Relaxed crystal structures

Nb4NiB (P4/mcc), relaxed in r2SCAN+rVV10:
{"group": "P4/mcc", "cell": {"a": 5.967, "c": 4.895}, "sites": [["Nb", "8m", 0.1745, 0.3521, 0], ["Ni", "2a", 0, 0, 0.25], ["B", "2c", 0.5, 0.5, 0.25]]}

Nb2BS (P63/mmc), relaxed in r2SCAN+rVV10:
{"group": "P6_3/mmc", "cell": {"a": 3.356, "c": 11.572}, "sites": [["Nb", "4f", "1/3", "2/3", 0.1005], ["S", "2d", "1/3", "2/3", 0.75], ["B", "2a", 0, 0, 0]]}

Nb5B8S2 (P-3m1), relaxed in r2SCAN+rVV10:
{"group": "P-3m1", "cell": {"a": 3.142, "c": 19.44}, "sites": [["Nb", "1a", 0, 0, 0], ["Nb", "2c", 0, 0, 0.1688], ["Nb", "2c", 0, 0, 0.3353], ["B", "2d", "1/3", "2/3", 0.0851], ["B", "2d", "1/3", "2/3", 0.9158], ["B", "2d", "1/3", "2/3", 0.2537], ["B", "2d", "1/3", "2/3", 0.7473], ["S", "2d", "1/3", "2/3", 0.4204]]}

Nb5B8Cl2 (P-3m1), relaxed in r2SCAN+rVV10:
{"group": "P-3m1", "cell": {"a": 3.136, "c": 19.718}, "sites": [["Nb", "1a", 0, 0, 0], ["Nb", "2c", 0, 0, 0.1674], ["Nb", "2c", 0, 0, 0.3275], ["B", "2d", "1/3", "2/3", 0.0832], ["B", "2d", "1/3", "2/3", 0.9159], ["B", "2d", "1/3", "2/3", 0.2518], ["B", "2d", "1/3", "2/3", 0.7512], ["Cl", "2d", "1/3", "2/3", 0.4209]]}

Nb5B8F2 (P-3m1), relaxed in r2SCAN:
{"group": "P-3m1", "cell": {"a": 3.099, "c": 18.314}, "sites": [["Nb", "1a", 0, 0, 0], ["Nb", "2c", 0, 0, 0.1828], ["Nb", "2c", 0, 0, 0.3555], ["B", "2d", "1/3", "2/3", 0.0904], ["B", "2d", "1/3", "2/3", 0.9083], ["B", "2d", "1/3", "2/3", 0.2742], ["B", "2d", "1/3", "2/3", 0.7294], ["F", "2d", "1/3", "2/3", 0.4325]]}

Nb5B8F2 (Immm), relaxed in r2SCAN:
{"group": "Immm", "cell": {"a": 3.281, "b": 3.035, "c": 30.971}, "sites": [["Nb", "2a", 0, 0, 0], ["Nb", "4j", 0, 0.5, 0.0869], ["Nb", "4i", 0, 0, 0.1747], ["B", "4i", 0.5, 0.5, 0.0294], ["B", "4j", 0.5, 0, 0.0585], ["B", "4j", 0.5, 0, 0.1186], ["B", "4i", 0.5, 0.5, 0.1462], ["F", "4j", 0.5, 0, 0.2765]]}

Nb5B8Cl2 (Immm), relaxed in r2SCAN+rVV10:
{"group": "Immm", "cell": {"a": 3.288, "b": 3.07, "c": 34.909}, "sites": [["Nb", "2a", 0, 0, 0], ["Nb", "4j", 0, 0.5, 0.0768], ["Nb", "4i", 0, 0, 0.1542], ["B", "4i", 0.5, 0.5, 0.0259], ["B", "4j", 0.5, 0, 0.0517], ["B", "4j", 0.5, 0, 0.1048], ["B", "4i", 0.5, 0.5, 0.1294], ["Cl", "4j", 0, 0.5, 0.2099]]}

Nb5B8Cl2 (R-3m), relaxed in r2SCAN:
{"group": "R-3m", "cell": {"a": 3.142, "c": 59.921}, "sites": [["Nb", "3a", 0, 0, 0], ["Nb", "6c", 0, 0, 0.0551], ["Nb", "6c", 0, 0, 0.1079], ["B", "6c", 0, 0, 0.3059], ["B", "6c", 0, 0, 0.361], ["B", "6c", 0, 0, 0.2504], ["B", "6c", 0, 0, 0.4153], ["Cl", "6c", 0, 0, 0.1947]]}

Nb5B8F2 (R-3m), relaxed in r2SCAN:
{"group": "R-3m", "cell": {"a": 3.105, "c": 58.104}, "sites": [["Nb", "3a", 0, 0, 0], ["Nb", "6c", 0, 0, 0.0568], ["Nb", "6c", 0, 0, 0.1133], ["B", "6c", 0, 0, 0.3047], ["B", "6c", 0, 0, 0.362], ["B", "6c", 0, 0, 0.2472], ["B", "6c", 0, 0, 0.4195], ["F", "6c", 0, 0, 0.1454]]}

Nb2B3Cl (Cmcm), relaxed in r2SCAN+rVV10:
{"group": "Cmcm", "cell": {"a": 3.278, "b": 29.514, "c": 3.068}, "sites": [["Nb", "4c", 0, 0.045, 0.25], ["Nb", "4c", 0, 0.8634, 0.25], ["B", "4c", 0, 0.4847, 0.25], ["B", "4c", 0, 0.4222, 0.25], ["B", "4c", 0, 0.6072, 0.25], ["Cl", "4c", 0, 0.2025, 0.25]]}
